Relaxed surfaces of Na4VO4 (P-1)

Miller indices refer to the conventional cell with roughly a = 5.7 Å, b = 5.7 Å, c = 8.5 Å, alpha = 86.5°, beta = 71.2°, gamma = 68.8°. A slab's termination, or an adsorbate's site, needn't be the most stable one. Unless it was free, the lattice is the bulk crystal's, which may come from another functional.

A (01-1) slab (48 Na, 48 O and 12 V atoms), relaxed in r2SCAN:
108
Lattice="10.5297 0 0 5.2402 10.1574 0 0 0 27.7572" pbc="T T F"
Na 4.708 1.317 7.351
Na 7.327 6.394 7.351
Na 10.09 2.874 7.485
Na 12.709 7.95 7.489
O 8.373 4.51 8.044
O 10.994 9.591 8.047
Na 7.701 0.618 8.255
Na 4.484 4.508 8.25
Na 10.316 5.698 8.259
Na 7.106 9.585 8.252
O 6.126 2.814 8.558
O 8.748 7.891 8.558
O 2.918 1.362 8.652
O 5.54 6.439 8.654
O 11.451 3.861 8.983
O 14.072 8.941 8.983
V 7.55 3.551 9.205
V 10.171 8.63 9.206
O 8.603 2.252 9.64
V 2.101 2.641 9.553
O 11.225 7.332 9.641
V 4.722 7.72 9.553
Na 10.005 0.489 10.242
O 3.451 3.674 10.154
Na 12.626 5.568 10.242
O 6.071 8.753 10.156
Na 4.851 1.785 10.3
Na 7.472 6.865 10.301
O 7.266 4.449 10.649
O 9.884 9.527 10.651
Na 10.212 3.616 10.91
Na 12.833 8.696 10.911
O 1.287 1.855 10.964
O 3.907 6.934 10.964
Na 5.024 4.893 11.187
Na 7.643 9.97 11.19
Na 7.796 2.077 11.96
Na 10.419 7.156 11.96
Na 2.678 3.281 12.334
Na 5.294 8.36 12.336
O 8.886 0.054 12.374
O 11.507 5.132 12.374
O 5.535 2.1 12.56
O 8.157 7.179 12.561
Na 7.867 4.968 12.835
Na 10.487 10.046 12.835
Na 10.808 1.299 12.986
Na 13.429 6.377 12.986
O 9.459 3.33 13.093
O 12.079 8.408 13.092
O 4.316 4.542 13.423
O 6.934 9.62 13.425
V 10.866 4.226 13.791
V 13.486 9.305 13.791
V 5.366 3.186 13.966
V 7.986 8.265 13.966
O 11.918 2.871 14.332
O 14.537 7.949 14.334
O 6.773 4.083 14.665
O 9.394 9.161 14.665
Na 2.804 1.035 14.772
Na 5.423 6.114 14.771
Na 8.365 2.445 14.922
Na 10.986 7.523 14.922
O 8.077 0.234 15.198
O 10.695 5.312 15.196
O 4.727 2.28 15.383
Na 3.028 4.131 15.421
O 7.345 7.36 15.383
Na 5.645 9.21 15.423
Na 5.816 0.256 15.797
Na 8.434 5.335 15.797
Na 11.21 2.522 16.567
Na 13.829 7.599 16.57
O 1.795 0.479 16.793
Na 6.019 3.795 16.846
O 4.416 5.557 16.793
Na 8.641 8.875 16.847
O 8.968 2.964 17.106
O 11.586 8.042 17.108
Na 8.761 0.549 17.458
Na 3.607 1.845 17.515
Na 11.381 5.627 17.456
Na 6.227 6.923 17.515
O 2.251 3.738 17.601
O 4.871 8.817 17.603
O 5.009 0.081 18.118
O 7.627 5.159 18.116
V 3.601 4.771 18.204
V 6.222 9.85 18.205
V 8.682 3.861 18.551
V 11.303 8.94 18.553
O 4.78 3.55 18.774
O 7.402 8.63 18.774
O 10.694 0.972 19.105
O 13.312 6.052 19.103
O 10.104 4.6 19.199
O 12.726 9.677 19.199
Na 5.911 1.715 19.503
Na 11.747 2.906 19.505
Na 8.536 6.793 19.498
Na 14.368 7.983 19.507
O 7.858 2.9 19.71
O 10.48 7.981 19.713
Na 6.144 4.541 20.268
Na 8.763 9.617 20.272
Na 8.904 1.017 20.407
Na 11.525 6.097 20.407

A (100) slab (32 Na, 32 O and 8 V atoms, net moment 0.1 μB), relaxed in r2SCAN:
72
Lattice="5.7233 0 0 0.5377 8.4661 0 0 0 34.5274" pbc="T T F"
Na 3.805 5.761 7.393
Na 1.216 3.776 8.065
Na 4.119 2.333 8.319
O 2.757 7.632 8.33
O 0.589 1.652 8.632
O 5.619 5.499 8.85
V 1.608 0.432 9.309
O 3.202 4.244 9.315
Na 4.923 7.691 9.402
Na 1.89 6.056 9.881
O 3.05 1.121 10.062
V 4.649 4.889 10.208
O 1.19 8.185 10.62
Na 2.144 3.051 11.007
Na 5.017 1.642 11.165
O 5.701 3.849 11.186
O 4.003 6.212 11.219
Na 3.075 8.191 12.043
Na 5.827 7.18 12.443
O 4.301 0.764 13.212
O 2.512 3.112 13.304
Na 3.342 5.319 13.271
Na 0.379 3.968 13.399
O 2.017 7.179 13.845
V 3.614 2.074 14.239
O 5.308 5.902 14.418
Na 0.661 0.888 14.478
Na 4.008 7.742 15.013
O 5.07 2.739 15.071
V 1.054 6.553 15.236
O 2.654 1.444 15.637
Na 4.294 4.67 16.122
Na 1.327 3.291 16.199
O 2.141 5.482 16.151
O 6.121 7.863 16.28
Na 4.571 1.426 17.041
Na 1.621 0.45 17.487
O 0.61 2.479 18.247
Na 5.403 7.052 18.328
O 4.59 4.861 18.376
Na 2.436 5.673 18.406
O 3.538 0.433 18.89
V 5.677 3.79 19.291
Na 2.723 2.6 19.514
O 1.661 7.603 19.456
Na 5.531 0.989 20.049
O 1.423 4.441 20.11
V 3.117 8.268 20.288
O 4.713 3.163 20.683
Na 0.629 6.374 21.129
O 4.218 7.231 21.224
O 1.892 1.113 21.316
Na 3.388 5.024 21.256
Na 0.903 3.163 22.084
Na 3.655 2.151 22.484
O 2.727 4.13 23.308
O 1.03 6.494 23.342
Na 1.176 0.235 23.363
Na 4.586 7.291 23.521
O 5.541 2.157 23.907
V 2.082 5.454 24.319
O 3.143 0.755 24.465
Na 4.841 4.286 24.646
Na 1.807 2.652 25.126
V 4.585 1.444 25.218
O 3.528 6.099 25.212
O 1.111 4.843 25.678
O 5.604 0.225 25.895
O 3.974 2.711 26.197
Na 2.612 8.01 26.209
Na 5.515 6.566 26.462
Na 2.925 4.582 27.134

A (111) slab (48 Na, 48 O and 12 V atoms), relaxed in r2SCAN with the first 36 atoms held:
108
Lattice="9.9281 0 0 -3.1777 11.0024 0 0 0 27.5418" pbc="T T F"
Na 5.291 2.888 11.936
Na 7.14 5.391 11.879
Na -1.262 8.389 11.936
Na 0.587 10.893 11.879
O 5.816 0.721 12.622
O -0.736 6.222 12.622
Na 8.072 1.33 12.723
Na 1.52 6.831 12.723
Na 0.118 3.971 12.843
Na 3.493 9.473 12.843
O 5.311 4.818 13.155
O -1.241 10.319 13.155
O 2.374 4.584 13.34
O 5.749 10.085 13.34
O 0.414 1.731 13.387
O 3.789 7.233 13.387
Na 2.688 2.279 13.457
Na 6.064 7.78 13.457
V 3.83 5.494 13.873
V -2.723 10.995 13.873
V 5.612 0.825 14.412
V -0.941 6.326 14.412
Na 6.753 4.04 14.828
Na 0.2 9.541 14.828
O 7.068 1.735 14.945
O -0.9 4.587 14.898
O 0.515 7.236 14.945
O 2.475 10.088 14.898
O 4.13 1.501 15.13
O 7.506 7.002 15.13
Na -0.604 2.347 15.442
Na 2.771 7.848 15.442
Na 1.369 4.989 15.562
Na 4.745 10.49 15.562
O 0.25 0.096 15.663
O 3.625 5.597 15.663
Na 6.85 1.785 7.291
Na 0.297 7.286 7.291
Na 8.286 4.985 7.403
Na 1.733 10.486 7.403
O 8.623 2.86 8.181
Na 1.092 3.23 8.17
O 2.07 8.361 8.181
Na 4.467 8.731 8.17
Na 9.705 0.42 8.365
Na 3.153 5.921 8.365
O 4.997 1.363 8.694
O -1.556 6.864 8.694
O 2.015 0.989 8.885
O 3.314 3.69 8.928
O 5.39 6.49 8.885
O 6.689 9.191 8.928
Na 5.558 4.169 9.078
Na -0.995 9.67 9.078
V 3.436 1.961 9.357
V 6.812 7.462 9.357
V 8.573 2.833 9.976
V 2.02 8.334 9.976
Na 6.397 0.505 10.323
Na -0.156 6.006 10.323
O 8.671 1.088 10.419
O 2.118 6.589 10.419
O 0.131 3.667 10.497
O 3.506 9.168 10.497
O 7.09 3.462 10.702
O 0.537 8.963 10.702
Na 2.371 4.308 10.956
Na 5.746 9.809 10.956
Na 1.004 1.454 11.091
Na 4.379 6.955 11.091
O 3.27 2.047 11.161
O 6.645 7.548 11.161
Na 4.114 3.436 16.386
Na -2.439 8.938 16.386
Na 2.282 0.945 16.47
Na 5.658 6.447 16.47
O 6.199 4.207 17.144
Na 8.427 4.899 17.136
O -0.354 9.709 17.144
Na 1.874 10.401 17.136
Na 7.073 1.999 17.27
Na 0.52 7.5 17.27
O 2.251 2.934 17.539
O 5.626 8.436 17.539
O -0.688 2.672 17.796
O 0.679 5.33 17.789
O 2.687 8.173 17.796
O 4.054 10.832 17.789
Na 9.543 0.366 17.966
Na 2.99 5.868 17.966
V 0.791 3.595 18.293
V 4.167 9.096 18.293
V 6.055 4.249 18.892
V -0.498 9.751 18.893
O 4.512 4.818 19.293
O -2.041 10.319 19.293
O 6.253 2.628 19.457
O 7.389 5.178 19.451
O -0.3 8.129 19.456
O 0.836 10.679 19.451
Na 3.186 2.92 19.737
Na 6.561 8.421 19.737
Na 6.194 0.38 19.834
Na -0.358 5.881 19.834
Na 8.486 3.019 20.041
O 0.743 3.703 20.037
Na 1.933 8.52 20.041
O 4.119 9.204 20.037

A (111) slab (48 Na, 48 O and 12 V atoms, net moment 0.3 μB), relaxed in r2SCAN with the first 36 atoms held:
108
Lattice="9.9281 0 0 -3.1777 11.0024 0 0 0 27.5418" pbc="T T F"
Na 5.291 2.888 11.936
Na 7.14 5.391 11.879
Na -1.262 8.389 11.936
Na 0.587 10.893 11.879
O 5.816 0.721 12.622
O -0.736 6.222 12.622
Na 8.072 1.33 12.723
Na 1.52 6.831 12.723
Na 0.118 3.971 12.843
Na 3.493 9.473 12.843
O 5.311 4.818 13.155
O -1.241 10.319 13.155
O 2.374 4.584 13.34
O 5.749 10.085 13.34
O 0.414 1.731 13.387
O 3.789 7.233 13.387
Na 2.688 2.279 13.457
Na 6.064 7.78 13.457
V 3.83 5.494 13.873
V -2.723 10.995 13.873
V 5.612 0.825 14.412
V -0.941 6.326 14.412
Na 6.753 4.04 14.828
Na 0.2 9.541 14.828
O 7.068 1.735 14.945
O -0.9 4.587 14.898
O 0.515 7.236 14.945
O 2.475 10.088 14.898
O 4.13 1.501 15.13
O 7.506 7.002 15.13
Na -0.604 2.347 15.442
Na 2.771 7.848 15.442
Na 1.369 4.989 15.562
Na 4.745 10.49 15.562
O 0.25 0.096 15.663
O 3.625 5.597 15.663
Na 7.863 1.932 6.324
Na 1.31 7.434 6.324
Na -1.389 5.301 7.336
Na 1.986 10.802 7.337
Na 1.072 3.365 8.085
Na 4.448 8.866 8.085
O 8.582 3.078 8.184
O 2.029 8.578 8.185
Na 9.81 0.351 8.378
Na 3.256 5.852 8.378
Na 5.873 3.477 8.688
Na -0.68 8.977 8.687
O 1.947 1.234 8.877
O 5.322 6.734 8.878
O 3.405 3.647 8.969
O 6.78 9.147 8.97
O 4.819 1.248 9.058
O -1.734 6.749 9.058
V 3.349 2.003 9.485
V 6.724 7.504 9.486
V 8.615 2.859 9.953
V 2.062 8.36 9.954
Na 6.507 0.493 10.319
Na -0.046 5.994 10.318
O 8.753 1.104 10.379
O 2.2 6.605 10.38
O 0.18 3.681 10.515
O 3.555 9.182 10.515
O 7.117 3.392 10.729
O 0.564 8.893 10.729
Na 2.375 4.367 10.985
Na 5.75 9.869 10.985
Na 0.958 1.468 11.128
Na 4.333 6.969 11.128
O 3.199 2.064 11.226
O 6.574 7.565 11.227
Na 4.135 3.435 16.42
Na -2.451 8.941 16.409
Na 2.294 0.928 16.478
Na 5.662 6.423 16.481
O 6.22 4.206 17.131
Na 8.435 4.9 17.14
O -0.335 9.696 17.11
Na 1.908 10.366 17.148
Na 7.079 1.998 17.296
Na 0.538 7.493 17.263
O 2.26 2.911 17.543
O 5.669 8.354 17.665
O -0.67 2.672 17.796
O 0.706 5.316 17.777
O 2.726 8.184 17.792
O 4.093 10.789 17.792
Na 9.54 0.359 17.995
Na 3.009 5.884 17.964
V 0.81 3.584 18.285
V 4.205 9.07 18.368
V 6.076 4.289 18.894
V -0.497 9.74 18.86
O -2.033 10.307 19.239
O 4.496 4.799 19.255
O 7.399 5.31 19.408
O -0.358 8.09 19.416
O 0.845 10.648 19.438
O 6.323 2.666 19.489
Na 6.982 7.883 19.524
Na 3.201 2.935 19.745
Na 6.186 0.399 19.838
Na -0.301 5.851 19.833
O 0.766 3.698 20.028
Na 1.879 8.522 20.036
Na 8.509 3.026 20.056
O 4.006 9.228 20.069

A (201) slab (64 Na, 64 O and 16 V atoms), relaxed in r2SCAN:
144
Lattice="5.7233 0 0 -2.0006 32.0423 0 0 0 25.3854" pbc="T T F"
Na -0.034 3.082 7.157
Na -1.035 19.104 7.156
O 3.526 2.945 7.615
O 0.448 5.227 7.649
O 2.525 18.967 7.614
O -0.552 21.248 7.65
O 1.276 1.33 7.87
O 0.275 17.352 7.87
Na 1.635 14.887 8.401
Na 0.634 30.909 8.401
Na 2.772 4.909 8.494
Na 1.772 20.929 8.494
Na 2.552 8.188 8.588
Na -0.631 12.644 8.642
Na 1.552 24.209 8.588
Na -1.631 28.665 8.642
V 2.615 2.008 8.677
O 4.709 7.448 8.702
V 1.614 18.03 8.676
O 3.709 23.469 8.702
Na 5.543 0.032 8.837
Na 2.257 11.595 8.757
Na 4.543 16.053 8.837
Na 1.257 27.616 8.758
Na -0.286 9.551 8.906
Na -1.286 25.572 8.906
V -0.014 6.078 9.014
V -1.014 22.099 9.014
O 3.525 0.713 9.371
O 2.524 16.733 9.369
O 1.475 6.522 9.83
O 0.475 22.543 9.83
O 2.086 3.065 9.95
O 1.086 19.086 9.95
O 4.805 5.106 10.104
O 4.119 11.06 10.08
O 1.13 13.262 10.075
O 3.805 21.128 10.104
O 3.119 27.081 10.08
O 0.13 29.283 10.075
O 1.7 9.676 10.17
O 0.7 25.697 10.17
O -0.525 15.499 10.985
O -1.525 31.52 10.984
Na 3.423 6.69 11.125
Na 2.423 22.711 11.124
V 3.137 10.048 11.217
V 2.137 26.07 11.217
Na 1.036 4.56 11.336
Na 0.371 11.275 11.339
Na 3.274 12.966 11.321
Na 0.036 20.581 11.336
Na -0.63 27.297 11.339
Na 2.274 28.988 11.321
Na 4.076 0.125 11.43
Na 3.858 3.483 11.383
Na 0.614 8.041 11.406
Na 3.075 16.146 11.429
Na 2.857 19.505 11.383
Na -0.387 24.062 11.406
Na 1.315 1.552 11.523
V 0.503 14.163 11.51
Na 0.314 17.574 11.522
V -0.497 30.184 11.511
O 4.207 8.779 11.836
O 3.206 24.8 11.836
O 1.971 14.466 12.508
O 0.971 30.488 12.509
O 2.436 10.978 12.575
O -0.488 13.129 12.616
O 1.436 26.999 12.575
O -1.488 29.15 12.616
O -0.009 3.049 12.77
O 2.79 5.2 12.811
O -1.009 19.07 12.77
O 1.79 21.221 12.811
O 3.256 1.712 12.877
O 2.255 17.733 12.877
O 1.02 7.399 13.55
O 0.02 23.421 13.55
V 4.724 2.015 13.875
Na 3.911 14.626 13.863
V 3.723 18.036 13.875
Na 2.912 30.647 13.863
Na 2.151 0.032 13.956
Na 4.856 4.903 14.046
Na 4.613 8.137 13.979
Na 4.19 11.618 14.049
Na 1.369 12.694 14.003
Na 1.15 16.053 13.955
Na 3.855 20.924 14.046
Na 3.613 24.158 13.979
Na 3.19 27.639 14.049
Na 0.369 28.716 14.003
Na 1.953 3.212 14.065
Na 0.952 19.233 14.064
V 2.089 6.13 14.168
V 1.089 22.151 14.168
Na 1.803 9.488 14.261
Na 0.803 25.509 14.261
O 0.029 0.679 14.401
O -0.972 16.7 14.401
O 3.526 6.502 15.215
O 2.526 22.523 15.215
O 4.097 2.916 15.311
O 1.108 5.118 15.306
O 0.422 11.072 15.281
O 3.096 18.938 15.31
O 0.107 21.139 15.305
O -0.579 27.093 15.281
O 3.141 13.113 15.435
O 2.14 29.134 15.435
O 3.752 9.656 15.556
O 2.751 25.677 15.556
O 1.702 15.465 16.015
O 0.702 31.487 16.016
V -0.483 10.1 16.371
V -1.483 26.121 16.371
Na 0.684 0.125 16.549
Na -0.211 6.627 16.48
Na -0.316 16.146 16.548
Na -1.212 22.649 16.48
Na 2.969 4.583 16.628
Na 1.969 20.604 16.628
Na 0.134 3.534 16.743
O 0.517 8.73 16.683
V 2.612 14.17 16.709
Na -0.866 19.555 16.743
O -0.483 24.751 16.683
V 1.612 30.191 16.71
Na 2.674 7.99 16.797
Na 1.674 24.011 16.797
Na 2.454 11.269 16.891
Na 1.454 27.291 16.891
Na 3.592 1.291 16.985
Na 2.592 17.312 16.984
O 3.95 14.848 17.515
O 2.951 30.868 17.516
O 4.779 10.951 17.736
O 3.778 26.972 17.736
O 1.7 13.233 17.77
O 0.701 29.254 17.771
Na -0.463 13.096 18.228
Na -1.462 29.117 18.229

A (011) slab (48 Na, 48 O and 12 V atoms), relaxed in r2SCAN with the first 36 atoms held:
108
Lattice="9.9281 0 0 0.7716 11.4034 0 0 0 27.4683" pbc="T T F"
Na 5.982 5.656 11.722
Na 6.368 11.357 11.722
Na 1.917 3.488 12.251
Na 2.303 9.189 12.251
Na 7.301 2.323 12.54
Na 7.687 8.025 12.54
O 9.57 3.093 12.637
O 9.956 8.795 12.637
O 5.045 1.866 12.954
O 5.431 7.568 12.954
Na 2.993 0.768 13.144
Na 3.379 6.469 13.144
Na 8.553 5.086 13.43
Na 8.938 10.787 13.43
O 6.297 4.316 13.602
O 6.682 10.018 13.602
O 3.359 4.316 13.9
O 3.745 10.017 13.9
V 4.84 3.333 13.984
V 5.226 9.035 13.984
V 9.611 2.394 14.302
V 9.997 8.096 14.302
O 1.165 1.411 14.385
O 1.55 7.113 14.385
O 8.155 1.411 14.684
O 8.541 7.113 14.684
Na 5.899 0.642 14.856
Na 6.285 6.343 14.856
Na 1.53 4.959 15.142
Na 1.916 10.661 15.142
O 9.407 3.861 15.332
O 9.792 9.563 15.332
O 4.881 2.634 15.649
O 5.267 8.336 15.649
Na 7.151 3.404 15.746
Na 7.536 9.106 15.746
Na 8.565 3.322 7.404
Na 8.954 9.025 7.402
Na 4.738 1.302 7.698
Na 5.122 7.009 7.695
Na 0.323 0.215 8.102
Na 0.708 5.918 8.101
O 2.629 0.828 8.397
O 3.016 6.528 8.396
O 8.273 5.204 8.659
O 8.661 10.906 8.659
Na 6.159 4.18 8.891
Na 6.55 9.88 8.892
Na 1.654 2.772 9.138
Na 2.041 8.474 9.137
O 9.207 2.01 9.237
O 9.591 7.713 9.236
O 6.254 1.953 9.421
O 6.639 7.654 9.421
V 7.744 0.995 9.607
V 8.13 6.696 9.607
V 2.64 0.077 9.978
V 3.025 5.779 9.978
O 1.54 4.797 10.259
O 4.47 4.79 10.271
O 1.927 10.497 10.262
O 4.858 10.493 10.267
Na 9.253 4.042 10.505
Na 9.639 9.744 10.505
Na 4.485 2.582 10.811
Na 4.871 8.285 10.81
O 2.424 1.52 11.05
O 2.81 7.222 11.05
O 7.853 0.393 11.303
O 8.239 6.095 11.303
Na 0.17 1.115 11.386
Na 0.555 6.817 11.386
Na 2.6 2.247 16.083
Na 2.986 7.949 16.083
Na 8.488 0.118 16.53
Na 8.873 5.819 16.53
Na 4.24 4.676 16.754
Na 4.626 10.378 16.754
O 6.526 5.341 16.921
O 6.912 11.043 16.921
O 2.012 4.255 17.301
O 2.398 9.957 17.301
Na 9.895 3.111 17.498
Na 10.281 8.813 17.498
Na 5.308 1.689 17.791
Na 5.694 7.391 17.791
O 3.001 0.981 18.034
O 3.387 6.683 18.034
O 0.06 0.899 18.107
O 0.446 6.601 18.107
O 7.807 3.307 18.372
V 1.926 5.69 18.394
O 8.192 9.009 18.371
V 2.312 11.392 18.394
V 6.589 4.533 18.493
V 6.975 10.234 18.493
O 5.045 3.772 18.77
O 5.43 9.474 18.771
Na 2.883 3.025 19.119
Na 3.269 8.727 19.119
Na 8.223 1.369 19.517
Na 8.609 7.07 19.517
O 6.334 0.127 19.625
O 6.72 5.829 19.625
O 2.192 5.054 19.958
O 2.577 10.755 19.958
Na 4.406 5.575 20.097
Na 4.792 11.276 20.097

A (011) slab (48 Na, 48 O and 12 V atoms), relaxed in r2SCAN with the first 36 atoms held:
108
Lattice="9.9281 0 0 0.7716 11.4034 0 0 0 27.4683" pbc="T T F"
Na 5.982 5.656 11.722
Na 6.368 11.357 11.722
Na 1.917 3.488 12.251
Na 2.303 9.189 12.251
Na 7.301 2.323 12.54
Na 7.687 8.025 12.54
O 9.57 3.093 12.637
O 9.956 8.795 12.637
O 5.045 1.866 12.954
O 5.431 7.568 12.954
Na 2.993 0.768 13.144
Na 3.379 6.469 13.144
Na 8.553 5.086 13.43
Na 8.938 10.787 13.43
O 6.297 4.316 13.602
O 6.682 10.018 13.602
O 3.359 4.316 13.9
O 3.745 10.017 13.9
V 4.84 3.333 13.984
V 5.226 9.035 13.984
V 9.611 2.394 14.302
V 9.997 8.096 14.302
O 1.165 1.411 14.385
O 1.55 7.113 14.385
O 8.155 1.411 14.684
O 8.541 7.113 14.684
Na 5.899 0.642 14.856
Na 6.285 6.343 14.856
Na 1.53 4.959 15.142
Na 1.916 10.661 15.142
O 9.407 3.861 15.332
O 9.792 9.563 15.332
O 4.881 2.634 15.649
O 5.267 8.336 15.649
Na 7.151 3.404 15.746
Na 7.536 9.106 15.746
Na 8.553 3.329 7.379
Na 8.938 9.031 7.379
Na 4.649 1.349 7.578
Na 5.036 7.05 7.578
Na 0.269 0.211 7.979
Na 0.654 5.913 7.979
O 2.581 0.741 8.416
O 2.967 6.443 8.416
O 8.182 5.197 8.679
O 8.568 10.898 8.679
Na 6.047 4.182 8.814
Na 6.432 9.884 8.814
Na 1.621 2.777 9.013
Na 2.007 8.478 9.014
O 9.162 1.982 9.254
O 9.548 7.684 9.254
O 6.217 1.94 9.444
O 6.603 7.642 9.445
V 7.697 0.983 9.609
V 8.083 6.685 9.609
V 2.59 0.063 9.996
V 2.976 5.765 9.996
O 1.523 4.79 10.26
O 4.408 4.82 10.347
O 1.908 10.492 10.259
O 4.794 10.522 10.348
Na 9.213 4.035 10.486
Na 9.599 9.736 10.486
Na 4.48 2.581 10.81
Na 4.866 8.283 10.81
O 2.424 1.498 11.04
O 2.809 7.2 11.04
O 7.847 0.401 11.307
O 8.233 6.102 11.307
Na 0.138 1.138 11.364
Na 0.524 6.839 11.364
Na 2.604 2.248 16.084
Na 2.989 7.95 16.083
Na 8.472 0.117 16.534
Na 8.858 5.819 16.534
Na 4.25 4.672 16.764
Na 4.636 10.373 16.764
O 6.527 5.341 16.915
O 6.913 11.043 16.915
O 2.008 4.258 17.3
O 2.393 9.959 17.3
Na 9.885 3.105 17.498
Na 10.271 8.807 17.498
Na 5.336 1.689 17.802
Na 5.721 7.391 17.802
O 2.992 0.983 18.033
O 3.378 6.685 18.033
O 0.06 0.885 18.107
O 0.446 6.587 18.107
O 7.789 3.277 18.339
O 8.175 8.979 18.338
V 1.929 5.688 18.391
V 2.314 11.39 18.391
V 6.585 4.522 18.493
V 6.971 10.224 18.493
O 5.032 3.764 18.785
O 5.418 9.465 18.786
Na 2.886 3.024 19.122
Na 3.272 8.726 19.122
Na 8.21 1.363 19.511
Na 8.596 7.065 19.511
O 6.329 0.123 19.625
O 6.715 5.825 19.624
O 2.191 5.062 19.956
O 2.577 10.764 19.956
Na 4.414 5.569 20.1
Na 4.8 11.271 20.1

A (101) slab (48 Na, 48 O and 12 V atoms), relaxed in r2SCAN:
108
Lattice="5.7233 0 0 -3.0759 16.8331 0 0 0 30.2466" pbc="T T F"
Na 3.778 1.13 7.431
Na 2.24 9.546 7.431
Na 3.035 4.293 8.069
Na 1.497 12.71 8.069
O 1.608 7.2 8.405
O 0.07 15.616 8.405
O 5.444 0.237 8.724
Na 0.265 5.405 8.722
O 3.906 8.653 8.724
Na -1.273 13.821 8.722
O 2.809 2.367 9.256
O 1.271 10.783 9.256
V 2.999 7.375 9.379
V 1.461 15.792 9.379
O 3.921 5.914 9.47
O 2.383 14.331 9.47
Na 1.794 0.262 9.565
Na 0.255 8.678 9.565
Na 4.891 1.895 10.241
Na 3.353 10.312 10.241
O 0.96 4.225 10.667
O -0.578 12.641 10.667
V 2.075 2.835 10.816
V 0.537 11.251 10.816
O 2.485 7.882 10.953
O 0.948 16.298 10.952
Na 4.551 4.825 11.334
Na 3.013 13.241 11.334
O 1.1 1.499 11.544
O -0.438 9.916 11.544
O 3.508 2.878 11.923
O 1.97 11.295 11.923
Na 1.776 5.944 12.039
Na 0.238 14.361 12.039
Na -1.444 8.039 12.479
Na -2.982 16.455 12.479
Na 3.011 0.661 12.68
Na 1.473 9.078 12.68
Na -0.209 2.629 13.122
Na -1.748 11.045 13.122
O 3.759 5.799 13.281
O 2.221 14.215 13.281
O 0.461 7.173 13.575
O -1.077 15.59 13.575
Na 2.769 3.776 13.927
Na 1.231 12.192 13.927
O 4.793 0.778 14.303
V -0.492 5.833 14.319
O 3.254 9.194 14.303
V -2.03 14.249 14.319
O 0.606 4.43 14.377
O -0.932 12.846 14.377
Na 2.454 6.93 14.837
Na 0.917 15.346 14.837
Na 1.2 0.097 15.41
Na -0.338 8.514 15.41
V 4.146 1.194 15.928
O 3.049 2.597 15.869
O -1.138 6.249 15.944
V 2.608 9.61 15.928
O 1.511 11.013 15.869
O -2.676 14.665 15.944
Na 0.886 3.251 16.32
Na -0.652 11.668 16.32
O 1.656 8.27 16.671
O 0.118 16.686 16.671
O -0.104 1.228 16.966
O -1.643 9.645 16.966
Na 3.864 4.398 17.125
Na 2.326 12.815 17.124
Na 0.644 6.365 17.566
Na -0.894 14.782 17.566
Na 3.561 7.404 17.768
Na 2.023 15.821 17.767
Na 1.879 1.082 18.208
Na 0.341 9.499 18.208
O 0.146 4.148 18.323
O -1.391 12.565 18.323
O 2.555 5.527 18.703
O 1.017 13.944 18.703
Na 4.827 2.202 18.912
Na 3.289 10.619 18.912
O -0.369 7.561 19.294
O -1.907 15.978 19.294
V 1.579 4.192 19.43
V 0.042 12.608 19.431
O 2.695 2.802 19.58
O 1.157 11.218 19.58
Na 4.487 5.131 20.006
Na 2.949 13.548 20.005
Na 1.861 6.765 20.681
Na 0.323 15.181 20.681
O 5.457 1.113 20.777
O 3.919 9.529 20.777
V -0.883 8.068 20.868
V -2.42 16.485 20.868
O 0.846 4.66 20.991
O -0.692 13.076 20.991
Na 3.389 1.622 21.524
O 3.934 6.79 21.523
Na 1.851 10.038 21.524
O 2.396 15.207 21.523
O 0.509 8.243 21.842
O -1.029 16.66 21.841
Na 0.62 2.733 22.178
Na -0.918 11.15 22.178
Na -0.123 5.897 22.816
Na -1.661 14.314 22.816
